Relaxed structures: Pnma CoB(001) on Imma Zn2SnO4(101) [spinel (111)]

4 cells of CoB(001) on 2 of Zn2SnO4(101), with [110] along [1-1-1]; the film is strained by +3.1% and +2.5% in the plane and −1.7% along its normal. The learned potential PET-MAD placed the film on the substrate, for up to three pairs of terminations. DFT then relaxed up to 6 Å on each side of the interface, with the rest of the substrate held and the rest of the film rigid, and the same atoms of each slab alone.

The interface (48 B, 48 Co, 80 O, 20 Sn and 40 Zn atoms), relaxed in r2SCAN+rVV10:
236
Lattice="-2.939 5.3651 0 -9.2958 -5.3651 0 0 0 50.4" pbc="T T F"
Zn -8.636 -0.339 7.609
Zn -8.955 -3.844 8.445
Zn -5.716 1.658 8.421
O -8.888 -1.935 8.527
O -10.181 0.592 8.502
O -7.394 0.719 8.492
O -4.175 0.649 8.63
O -5.74 3.475 8.613
O -1.223 0.619 8.667
O -2.545 3.327 8.702
O -5.854 -1.99 8.763
Zn -4.16 4.213 9.588
Sn -4.255 -1.083 9.703
Sn -2.668 1.545 9.707
Sn -10.418 -1.152 9.8
Sn -8.783 1.63 9.782
Zn -7.268 -1.124 9.949
O -8.858 -0.188 10.839
O -10.462 -2.86 10.949
O -2.789 -0.178 10.909
O -7.302 2.487 10.936
O -4.04 2.52 10.921
O -7.276 -2.903 10.966
O -11.836 -0.321 10.959
O -5.735 -0.325 10.978
Zn -8.883 -3.858 11.587
Zn -5.608 1.558 11.556
Zn -5.777 -1.985 12.24
Zn -2.704 3.379 12.202
Zn -8.966 -0.125 12.929
Zn -2.848 -0.125 12.929
O -8.915 -3.779 13.548
O -10.571 -1.108 13.537
O -7.317 -1.101 13.541
O -4.454 -1.108 13.537
O -5.736 1.586 13.548
O -8.874 1.756 13.537
O -2.757 1.756 13.537
O -4.139 4.264 13.541
Zn -10.49 -2.845 14.696
Sn -7.432 -2.845 14.696
Sn -11.96 -0.163 14.696
Sn -5.843 -0.163 14.696
Zn -7.312 2.52 14.696
Sn -4.253 2.52 14.696
O -5.949 -1.912 15.843
O -10.485 0.775 15.85
O -4.368 0.775 15.85
O -2.77 3.453 15.843
O -8.928 -2.082 15.854
O -7.231 0.782 15.854
O -1.114 0.782 15.854
O -5.75 3.283 15.854
Zn -8.837 -0.201 16.463
Zn -2.72 -0.201 16.463
Zn -9.027 -3.712 17.157
Zn -5.848 1.653 17.157
Zn -6.038 -1.859 17.852
Zn -2.86 3.506 17.852
O -10.508 -2.835 18.465
O -7.644 -2.842 18.46
O -8.927 -0.148 18.471
O -2.809 -0.148 18.471
O -12.065 0.022 18.46
O -5.947 0.022 18.46
O -7.329 2.53 18.465
O -4.466 2.523 18.46
Sn -9.033 -1.897 19.619
Zn -10.502 0.786 19.619
Sn -7.444 0.786 19.619
Zn -4.385 0.786 19.619
Sn -1.326 0.786 19.619
Sn -5.854 3.468 19.619
O -9.139 -3.646 20.767
O -10.421 -0.952 20.777
O -7.558 -0.959 20.773
O -4.304 -0.952 20.777
O -8.94 1.549 20.777
O -2.822 1.549 20.777
O -5.96 1.719 20.767
O -4.379 4.406 20.773
Zn -5.91 -1.935 21.386
Zn -2.731 3.43 21.386
Zn -9.039 -0.081 22.08
Zn -2.921 -0.081 22.08
Zn -9.229 -3.593 22.775
Zn -6.05 1.772 22.775
O -5.999 -1.882 23.394
O -9.137 -1.712 23.383
O -3.02 -1.712 23.383
O -10.52 0.796 23.388
O -7.656 0.789 23.383
O -4.402 0.796 23.388
O -1.538 0.789 23.383
O -2.821 3.483 23.394
Sn -10.634 -0.949 24.542
Zn -7.575 -0.949 24.542
Sn -4.516 -0.949 24.542
Sn -9.044 1.734 24.542
Sn -2.927 1.734 24.542
Zn -4.397 4.417 24.542
O -10.748 -2.693 25.696
O -7.494 -2.686 25.701
O -12.13 -0.185 25.701
O -6.013 -0.185 25.701
O -9.151 -0.015 25.69
O -3.033 -0.015 25.69
O -7.57 2.672 25.696
O -4.316 2.679 25.701
Zn -5.909 1.694 26.217
Zn -9.108 -3.671 26.34
Zn -6.238 -1.742 26.956
Zn -2.892 3.52 27.037
Zn -9.249 0.011 27.69
Zn -3.091 0.048 27.702
O -6.303 -3.443 28.185
O -4.784 -0.878 28.19
O -5.912 1.717 28.211
O -7.627 -0.965 28.328
O -4.353 4.445 28.313
O -9.25 -3.598 28.432
O -10.787 -1 28.388
O -2.97 1.896 28.401
Zn -7.519 2.655 28.901
Sn -7.68 -2.698 29.49
Sn -12.184 -0.033 29.502
Sn -6.125 0.019 29.455
Sn -4.529 2.687 29.478
Zn -1.458 2.639 29.659
O -3.223 -1.817 30.291
O -7.645 1.06 30.289
O -7.8 -4.427 30.614
O -6.221 -1.716 30.584
O -4.689 0.958 30.605
O -3.025 3.578 30.624
O -9.043 -1.901 30.873
O -1.305 0.78 30.875
Zn -3.141 -0.138 31.356
Zn -9.056 0.145 31.365
Zn -7.472 2.637 31.57
B -8.674 -2.196 32.303
B -0.861 0.607 32.303
Co -8.162 -4.2 32.595
Co -6.564 -1.589 32.603
Co -4.957 1.109 32.619
Co -3.336 3.784 32.584
B -6.849 0.397 32.772
B -5.208 3.095 32.753
B -9.756 -3.278 33.318
B -8.122 -0.708 33.395
B -1.901 -0.621 33.373
Co -3.908 -1.272 33.481
Co -10.136 -1.2 33.474
Co -8.518 1.385 33.479
Co -2.425 1.38 33.478
B -6.464 2.01 33.483
B -5.745 -2.049 34.42
Co -0.051 0.027 34.437
B -10.29 0.673 34.425
B -2.532 3.317 34.407
Co -7.792 -2.642 34.462
Co -6.159 0.016 34.545
B -4.142 0.621 34.46
Co -4.534 2.689 34.532
Co -10.23 -3.001 35.346
B -6.216 -3.573 35.394
B -10.726 -0.892 35.398
B -4.583 -0.921 35.394
Co -8.663 -0.315 35.371
Co -2.504 -0.328 35.374
B -2.974 1.757 35.405
Co -7.072 2.369 35.378
Co -7.975 -4.344 36.341
B -8.481 -2.231 36.33
Co -6.378 -1.672 36.35
B -0.763 0.449 36.324
B -5.293 3.134 36.348
Co -3.184 3.706 36.345
B -6.897 0.448 36.352
Co -4.782 1.018 36.367
B -9.549 -3.411 37.281
Co -10.068 -1.286 37.281
Co -3.951 -1.286 37.281
B -7.96 -0.729 37.281
B -1.843 -0.729 37.281
Co -8.479 1.396 37.281
Co -2.361 1.396 37.281
B -6.371 1.954 37.281
Co -7.805 -2.628 38.241
B -5.696 -2.07 38.241
Co -6.216 0.055 38.241
Co -0.098 0.055 38.241
B -10.224 0.613 38.241
B -4.106 0.613 38.241
Co -4.627 2.737 38.241
B -2.517 3.295 38.241
Co -10.226 -3.007 39.144
Co -8.637 -0.325 39.144
Co -2.52 -0.325 39.144
Co -7.048 2.358 39.144
B -6.208 -3.578 39.174
B -10.736 -0.895 39.174
B -4.619 -0.895 39.174
B -3.029 1.788 39.174
Co -7.982 -4.337 40.147
B -8.432 -2.258 40.123
Co -6.393 -1.655 40.147
B -6.843 0.425 40.123
B -0.725 0.425 40.123
Co -4.804 1.028 40.147
B -5.253 3.107 40.123
Co -3.215 3.71 40.147
Co -10.001 -1.329 40.984
Co -3.884 -1.329 40.984
Co -8.412 1.354 40.984
Co -2.295 1.354 40.984
B -9.597 -3.38 41.079
B -8.008 -0.697 41.079
B -1.89 -0.697 41.079
B -6.419 1.985 41.079
Co -7.83 -2.617 42.029
Co -6.241 0.066 42.029
Co -0.124 0.066 42.029
Co -4.652 2.748 42.029
B -5.91 -1.942 42.261
B -10.438 0.741 42.261
B -4.321 0.741 42.261
B -2.732 3.423 42.261
Co -10.423 -2.892 42.835
B -10.719 -0.905 42.809
B -4.602 -0.905 42.809
Co -8.834 -0.21 42.835
Co -2.716 -0.21 42.835
B -9.13 1.778 42.809
B -3.013 1.778 42.809
Co -7.244 2.473 42.835

The strained slab of Pnma CoB(001) alone (48 B and 48 Co atoms), relaxed in r2SCAN+rVV10:
96
Lattice="-2.939 5.3651 0 -9.2958 -5.3651 0 0 0 24" pbc="T T F"
Co -8.272 -4.161 6.945
Co -6.676 -1.482 6.942
Co -5.093 1.204 6.945
Co -3.498 3.883 6.942
B -8.588 -2.163 6.959
B -6.997 0.521 6.959
B -0.88 0.521 6.959
B -5.409 3.202 6.959
B -9.914 -3.189 7.416
B -8.31 -0.516 7.435
B -2.193 -0.515 7.434
B -6.736 2.176 7.417
Co -10.224 -1.189 7.689
Co -4.107 -1.189 7.689
Co -8.64 1.484 7.689
Co -2.523 1.484 7.689
B -5.799 -2.003 8.68
B -10.332 0.683 8.683
B -4.215 0.683 8.683
B -2.621 3.362 8.68
Co -7.754 -2.655 8.767
Co -6.166 0.025 8.767
Co -0.049 0.025 8.767
Co -4.576 2.71 8.767
Co -10.283 -2.971 9.583
B -10.723 -0.898 9.64
B -4.606 -0.898 9.64
Co -8.694 -0.288 9.585
Co -2.576 -0.288 9.585
B -9.134 1.785 9.64
B -3.017 1.785 9.64
Co -7.104 2.394 9.583
Co -8.01 -4.317 10.606
B -8.517 -2.206 10.577
Co -6.42 -1.635 10.606
B -6.928 0.476 10.577
B -0.811 0.476 10.577
Co -4.832 1.048 10.606
B -5.339 3.159 10.577
Co -3.241 3.73 10.606
B -9.592 -3.383 11.521
Co -10.111 -1.258 11.521
Co -3.993 -1.258 11.521
B -8.003 -0.701 11.521
B -1.885 -0.701 11.521
Co -8.522 1.424 11.521
Co -2.404 1.424 11.521
B -6.413 1.982 11.521
Co -7.848 -2.6 12.481
B -5.738 -2.042 12.481
Co -6.258 0.082 12.481
Co -0.141 0.082 12.481
B -10.267 0.64 12.481
B -4.149 0.64 12.481
Co -4.669 2.765 12.481
B -2.56 3.323 12.481
B -6.25 -3.55 13.414
Co -10.269 -2.98 13.384
B -10.779 -0.867 13.414
B -4.661 -0.867 13.414
Co -8.68 -0.297 13.384
Co -2.563 -0.297 13.384
B -3.072 1.815 13.414
Co -7.091 2.386 13.384
Co -8.025 -4.31 14.387
B -8.475 -2.23 14.363
Co -6.436 -1.627 14.387
B -6.885 0.453 14.363
B -0.768 0.453 14.363
Co -4.847 1.056 14.387
B -5.296 3.135 14.363
Co -3.257 3.738 14.387
Co -10.044 -1.301 15.224
Co -3.927 -1.301 15.224
Co -8.455 1.381 15.224
Co -2.338 1.381 15.224
B -9.64 -3.352 15.319
B -8.051 -0.67 15.319
B -1.933 -0.67 15.319
B -6.461 2.013 15.319
Co -7.873 -2.589 16.269
Co -6.284 0.094 16.269
Co -0.166 0.094 16.269
Co -4.694 2.776 16.269
B -5.953 -1.914 16.501
B -10.481 0.768 16.501
B -4.364 0.768 16.501
B -2.774 3.451 16.501
B -6.234 -3.56 17.049
B -10.762 -0.877 17.049
B -4.644 -0.877 17.049
B -3.055 1.805 17.049
Co -10.466 -2.864 17.075
Co -8.877 -0.182 17.075
Co -2.759 -0.182 17.075
Co -7.287 2.501 17.075

The interface (48 B, 48 Co, 80 O, 20 Sn and 40 Zn atoms), relaxed in r2SCAN+rVV10:
236
Lattice="-2.939 5.3651 0 -9.2958 -5.3651 0 0 0 50.4" pbc="T T F"
Zn -8.636 -0.339 7.556
Zn -8.955 -3.844 8.392
O -10.181 0.592 8.449
O -7.394 0.719 8.439
Zn -5.716 1.658 8.368
O -8.888 -1.935 8.474
O -4.175 0.649 8.578
O -1.223 0.619 8.614
O -2.545 3.327 8.649
O -5.74 3.475 8.56
O -5.854 -1.99 8.71
Zn -4.16 4.213 9.535
Sn -4.255 -1.083 9.65
Sn -10.418 -1.152 9.747
Sn -2.668 1.545 9.654
Sn -8.783 1.63 9.729
Zn -7.268 -1.124 9.896
O -8.858 -0.188 10.786
O -10.462 -2.86 10.896
O -7.276 -2.903 10.913
O -11.836 -0.321 10.906
O -5.735 -0.325 10.925
O -2.789 -0.178 10.857
O -7.302 2.487 10.883
O -4.04 2.52 10.868
Zn -8.883 -3.858 11.534
Zn -5.608 1.558 11.503
Zn -2.704 3.379 12.149
Zn -5.777 -1.985 12.187
Zn -8.966 -0.125 12.876
Zn -2.848 -0.125 12.876
O -8.915 -3.779 13.495
O -10.571 -1.108 13.484
O -7.317 -1.101 13.488
O -4.454 -1.108 13.484
O -5.736 1.586 13.495
O -8.874 1.756 13.484
O -2.757 1.756 13.484
O -4.139 4.264 13.488
Zn -10.49 -2.845 14.643
Sn -7.432 -2.845 14.643
Sn -11.96 -0.163 14.643
Sn -5.843 -0.163 14.643
Zn -7.312 2.52 14.643
Sn -4.253 2.52 14.643
O -8.928 -2.082 15.801
O -5.949 -1.912 15.79
O -10.485 0.775 15.797
O -7.231 0.782 15.801
O -4.368 0.775 15.797
O -1.114 0.782 15.801
O -5.75 3.283 15.801
O -2.77 3.453 15.79
Zn -8.837 -0.201 16.41
Zn -2.72 -0.201 16.41
Zn -9.027 -3.712 17.104
Zn -5.848 1.653 17.104
Zn -6.038 -1.859 17.799
Zn -2.86 3.506 17.799
O -10.508 -2.835 18.412
O -7.644 -2.842 18.407
O -8.927 -0.148 18.418
O -2.809 -0.148 18.418
O -12.065 0.022 18.407
O -5.947 0.022 18.407
O -7.329 2.53 18.412
O -4.466 2.523 18.407
Sn -9.033 -1.897 19.566
Zn -10.502 0.786 19.566
Sn -7.444 0.786 19.566
Zn -4.385 0.786 19.566
Sn -1.326 0.786 19.566
Sn -5.854 3.468 19.566
O -9.139 -3.646 20.714
O -10.421 -0.952 20.724
O -7.558 -0.959 20.72
O -4.304 -0.952 20.724
O -8.94 1.549 20.724
O -2.822 1.549 20.724
O -5.96 1.719 20.714
O -4.379 4.406 20.72
Zn -5.91 -1.935 21.333
Zn -2.731 3.43 21.333
Zn -9.039 -0.081 22.027
Zn -2.921 -0.081 22.027
Zn -9.229 -3.593 22.722
Zn -6.05 1.772 22.722
O -5.999 -1.882 23.341
O -9.137 -1.712 23.33
O -3.02 -1.712 23.33
O -10.52 0.796 23.335
O -7.656 0.789 23.33
O -4.402 0.796 23.335
O -1.538 0.789 23.33
O -2.821 3.483 23.341
Sn -10.634 -0.949 24.489
Zn -7.575 -0.949 24.489
Sn -4.516 -0.949 24.489
Sn -9.044 1.734 24.489
Sn -2.927 1.734 24.489
Zn -4.397 4.417 24.489
O -10.748 -2.693 25.643
O -7.494 -2.686 25.648
O -12.13 -0.185 25.648
O -6.013 -0.185 25.648
O -9.151 -0.015 25.637
O -3.033 -0.015 25.637
O -7.57 2.672 25.643
O -4.316 2.679 25.648
Zn -5.906 1.693 26.139
Zn -9.109 -3.671 26.298
Zn -6.273 -1.736 26.901
Zn -2.892 3.556 26.985
Zn -9.257 0.009 27.639
Zn -3.071 0.055 27.635
O -6.325 -3.442 28.137
O -4.768 -0.891 28.102
O -5.871 1.697 28.137
O -7.634 -0.98 28.306
O -2.955 1.909 28.327
O -4.336 4.479 28.294
O -9.241 -3.591 28.43
O -10.805 -0.964 28.361
Zn -7.501 2.626 28.739
Sn -6.08 -0.008 29.386
Sn -4.505 2.683 29.409
Sn -7.669 -2.701 29.49
Sn -12.19 -0.009 29.527
Zn -10.758 -2.688 29.568
O -7.609 1.07 30.147
O -3.219 -1.814 30.159
O -4.665 0.952 30.54
O -7.771 -4.426 30.613
O -6.21 -1.716 30.558
O -3.042 3.589 30.594
O -9.135 -1.904 30.834
O -1.35 0.882 30.871
Zn -3.145 -0.195 31.221
Zn -8.931 0.178 31.217
Zn -7.311 2.56 31.408
B -9.125 -1.96 32.268
B -1.278 0.907 32.319
Co -6.197 -1.48 32.625
Co -4.887 1.065 32.64
Co -3.29 3.48 32.605
Co -7.893 -4.335 32.66
B -6.929 0.464 32.841
B -5.298 3.156 32.831
B -10.745 -0.893 33.431
B -2.895 1.731 33.44
B -6.227 -3.525 33.481
Co -10.201 -2.965 33.494
B -4.532 -0.902 33.509
Co -8.634 -0.367 33.47
Co -2.476 -0.305 33.485
Co -6.974 2.331 33.606
Co -0.11 0.079 34.431
B -2.507 3.314 34.439
Co -7.816 -2.59 34.46
B -5.668 -2.064 34.475
B -10.205 0.614 34.462
B -4.059 0.622 34.47
Co -6.17 0.046 34.564
Co -4.564 2.706 34.557
B -9.528 -3.393 35.391
Co -10.075 -1.259 35.408
Co -3.928 -1.267 35.429
B -7.959 -0.731 35.413
B -1.805 -0.704 35.419
Co -8.502 1.4 35.413
Co -2.336 1.407 35.411
B -6.335 1.953 35.475
B -0.742 0.465 36.349
Co -7.947 -4.339 36.362
B -8.471 -2.22 36.355
Co -6.358 -1.668 36.38
B -6.898 0.462 36.39
Co -4.743 1.017 36.397
B -5.278 3.154 36.388
Co -3.159 3.721 36.371
B -6.193 -3.563 37.321
Co -10.201 -3.005 37.321
B -10.721 -0.88 37.321
B -4.604 -0.88 37.321
Co -8.612 -0.322 37.321
Co -2.495 -0.322 37.321
B -3.015 1.803 37.321
Co -7.023 2.361 37.321
Co -7.79 -2.611 38.267
B -5.68 -2.054 38.269
Co -6.201 0.072 38.267
Co -0.084 0.072 38.267
B -10.208 0.629 38.269
B -4.091 0.629 38.269
Co -4.612 2.755 38.267
B -2.502 3.311 38.269
B -9.534 -3.393 39.21
Co -10.057 -1.272 39.217
Co -3.94 -1.272 39.217
B -7.945 -0.711 39.21
B -1.828 -0.711 39.21
Co -8.468 1.41 39.217
Co -2.351 1.41 39.217
B -6.356 1.972 39.21
Co -7.939 -4.338 40.152
B -8.45 -2.224 40.156
Co -6.35 -1.655 40.152
B -6.861 0.459 40.156
B -0.744 0.459 40.156
Co -4.76 1.028 40.152
B -5.272 3.141 40.156
Co -3.171 3.71 40.152
Co -10.231 -2.979 41.048
Co -8.642 -0.296 41.048
Co -2.524 -0.296 41.048
Co -7.052 2.386 41.048
B -6.217 -3.547 41.148
B -10.745 -0.865 41.148
B -4.628 -0.865 41.148
B -3.039 1.818 41.148
Co -7.812 -2.603 42.109
B -5.696 -2.043 42.094
Co -6.223 0.08 42.109
Co -0.106 0.08 42.109
B -10.224 0.64 42.094
B -4.107 0.64 42.094
Co -4.634 2.762 42.109
B -2.518 3.322 42.094
B -9.521 -3.401 42.821
B -7.931 -0.718 42.821
B -1.814 -0.718 42.821
B -6.342 1.964 42.821
Co -9.897 -1.363 42.87
Co -3.779 -1.363 42.87
Co -8.307 1.319 42.87
Co -2.19 1.319 42.87

The strained slab of Pnma CoB(001) alone (48 B and 48 Co atoms), relaxed in r2SCAN+rVV10:
96
Lattice="-2.939 5.3651 0 -9.2958 -5.3651 0 0 0 24" pbc="T T F"
Co -8.102 -4.218 6.92
Co -6.513 -1.535 6.919
Co -4.923 1.148 6.919
Co -3.335 3.83 6.919
B -8.52 -2.159 6.987
B -6.93 0.524 6.987
B -0.813 0.524 6.987
B -5.341 3.206 6.987
B -6.191 -3.538 7.668
Co -10.185 -2.985 7.698
B -10.719 -0.855 7.668
B -4.602 -0.855 7.668
Co -8.596 -0.302 7.698
Co -2.479 -0.302 7.698
B -3.013 1.828 7.668
Co -7.007 2.38 7.698
B -5.676 -2.031 8.644
B -10.204 0.652 8.644
B -4.087 0.652 8.644
B -2.497 3.334 8.644
Co -7.785 -2.592 8.749
Co -6.196 0.09 8.749
Co -0.078 0.09 8.749
Co -4.607 2.773 8.749
B -9.566 -3.35 9.632
Co -10.085 -1.232 9.612
Co -3.968 -1.232 9.612
B -7.976 -0.668 9.632
B -1.859 -0.668 9.632
Co -8.496 1.451 9.612
Co -2.378 1.451 9.612
B -6.387 2.015 9.632
Co -7.961 -4.299 10.589
B -8.492 -2.175 10.589
Co -6.372 -1.616 10.589
B -6.903 0.508 10.589
B -0.785 0.508 10.589
Co -4.783 1.066 10.589
B -5.313 3.191 10.589
Co -3.193 3.749 10.589
B -6.226 -3.516 11.527
Co -10.235 -2.958 11.527
B -10.755 -0.833 11.527
B -4.637 -0.833 11.527
Co -8.645 -0.275 11.527
Co -2.528 -0.275 11.527
B -3.048 1.849 11.527
Co -7.056 2.407 11.527
Co -7.824 -2.564 12.474
B -5.713 -2.007 12.476
Co -6.234 0.119 12.474
Co -0.117 0.119 12.474
B -10.242 0.675 12.476
B -4.124 0.675 12.476
Co -4.645 2.801 12.474
B -2.535 3.358 12.476
B -9.568 -3.347 13.416
Co -10.091 -1.226 13.424
Co -3.973 -1.226 13.424
B -7.979 -0.664 13.416
B -1.861 -0.664 13.416
Co -8.502 1.457 13.424
Co -2.384 1.457 13.424
B -6.389 2.019 13.416
Co -7.972 -4.291 14.359
B -8.484 -2.177 14.362
Co -6.383 -1.608 14.359
B -6.894 0.506 14.362
B -0.777 0.506 14.362
Co -4.794 1.074 14.359
B -5.305 3.188 14.362
Co -3.204 3.757 14.359
Co -10.264 -2.932 15.255
Co -8.675 -0.25 15.255
Co -2.558 -0.25 15.255
Co -7.086 2.433 15.255
B -6.25 -3.501 15.355
B -10.779 -0.818 15.355
B -4.661 -0.818 15.355
B -3.072 1.865 15.355
Co -7.846 -2.556 16.316
B -5.729 -1.996 16.3
Co -6.256 0.126 16.316
Co -0.139 0.126 16.316
B -10.258 0.686 16.3
B -4.14 0.686 16.3
Co -4.667 2.809 16.316
B -2.551 3.369 16.3
B -9.554 -3.354 17.028
B -7.965 -0.672 17.028
B -1.847 -0.672 17.028
B -6.376 2.011 17.028
Co -9.93 -1.316 17.077
Co -3.813 -1.316 17.077
Co -8.341 1.366 17.077
Co -2.223 1.366 17.077
